Relaxed surfaces of Ti2VCrBC3 (Cmcm)

Miller indices refer to the conventional cell with roughly a = 3.0 Å, b = 33.4 Å, c = 3.0 Å. A slab's termination, or an adsorbate's site, needn't be the most stable one. Unless it was free, the lattice is the bulk crystal's, which may come from another functional.

A (010) slab (4 B, 12 C, 4 Cr, 8 Ti and 4 V atoms), relaxed in r2SCAN:
32
Lattice="4.2473 0 0 -0.0066 4.2465 0 0 0 29.3339" pbc="T T F"
C 1.589 1.597 7.34
C 3.71 3.72 7.34
V 3.713 1.597 7.517
V 1.586 3.72 7.517
C 3.713 1.597 9.428
C 1.586 3.72 9.428
Ti 1.589 1.597 9.528
Ti 3.71 3.72 9.528
C 1.589 1.596 11.648
Ti 3.714 1.597 11.609
Ti 1.587 3.72 11.609
C 3.71 3.72 11.648
Cr 1.587 1.593 13.567
Cr 3.707 3.716 13.567
B 3.715 1.597 14.156
B 1.588 3.721 14.156
B 2.656 0.537 15.178
B 0.529 2.66 15.178
Cr 0.537 0.541 15.767
Cr 2.657 2.664 15.767
C 0.534 0.538 17.686
Ti 2.657 0.537 17.725
Ti 0.53 2.66 17.725
C 2.654 2.661 17.686
Ti 0.534 0.537 19.806
Ti 2.654 2.661 19.806
C 2.657 0.537 19.906
C 0.53 2.66 19.906
V 2.657 0.537 21.817
V 0.53 2.66 21.817
C 0.534 0.537 21.994
C 2.654 2.661 21.994

A (010) slab with F added as an adsorbate (8 B, 24 C, 8 Cr, 1 F, 16 Ti and 8 V atoms), relaxed in r2SCAN with the first 32 atoms held:
65
Lattice="4.2406 4.2465 0 -4.2539 4.2465 0 0 0 29.3339" pbc="T T F"
C 1.591 1.598 6.092
C -0.536 3.721 6.092
C 3.712 3.721 6.092
C 1.585 5.844 6.092
V -0.532 1.598 6.268
V -2.659 3.721 6.268
V 1.588 3.721 6.268
V -0.539 5.844 6.268
C -0.532 1.598 8.18
C -2.659 3.721 8.18
C 1.588 3.721 8.18
C -0.539 5.844 8.18
Ti 1.591 1.598 8.279
Ti -0.536 3.721 8.279
Ti 3.712 3.721 8.279
Ti 1.585 5.844 8.279
Ti -0.532 1.598 10.36
C 1.591 1.597 10.399
Ti -2.659 3.721 10.36
C -0.536 3.72 10.399
Ti 1.588 3.721 10.36
C 3.711 3.72 10.399
Ti -0.539 5.844 10.36
C 1.584 5.843 10.399
Cr 1.587 1.593 12.317
Cr -0.54 3.716 12.317
Cr 3.707 3.716 12.317
Cr 1.581 5.84 12.317
B -0.532 1.597 12.906
B -2.659 3.721 12.906
B 1.588 3.721 12.906
B -0.539 5.844 12.906
B 0.527 2.658 13.943
B -1.6 4.781 13.94
B 2.647 4.781 13.941
B 0.52 6.904 13.942
Cr 0.529 0.531 14.512
Cr -1.6 2.657 14.512
Cr 2.652 2.657 14.512
Cr 0.523 4.783 14.512
C 0.529 0.534 16.437
C -1.598 2.657 16.437
C 2.649 2.657 16.437
C 0.522 4.78 16.437
Ti 0.525 2.657 16.461
Ti -1.602 4.78 16.466
Ti 2.646 4.779 16.465
Ti 0.519 6.903 16.47
Ti 0.528 0.557 18.558
Ti -1.575 2.657 18.558
C 0.524 2.657 18.642
Ti 2.625 2.657 18.558
Ti 0.521 4.757 18.558
C 0.519 6.903 18.638
C -1.602 4.781 18.655
C 2.646 4.779 18.655
V 0.52 6.903 20.539
V -1.602 4.785 20.574
V 2.647 4.775 20.573
C -1.624 2.657 20.73
C -3.726 4.752 20.728
C 0.521 4.807 20.729
C -1.576 6.903 20.728
V 0.515 2.659 20.789
F 0.531 2.656 22.583
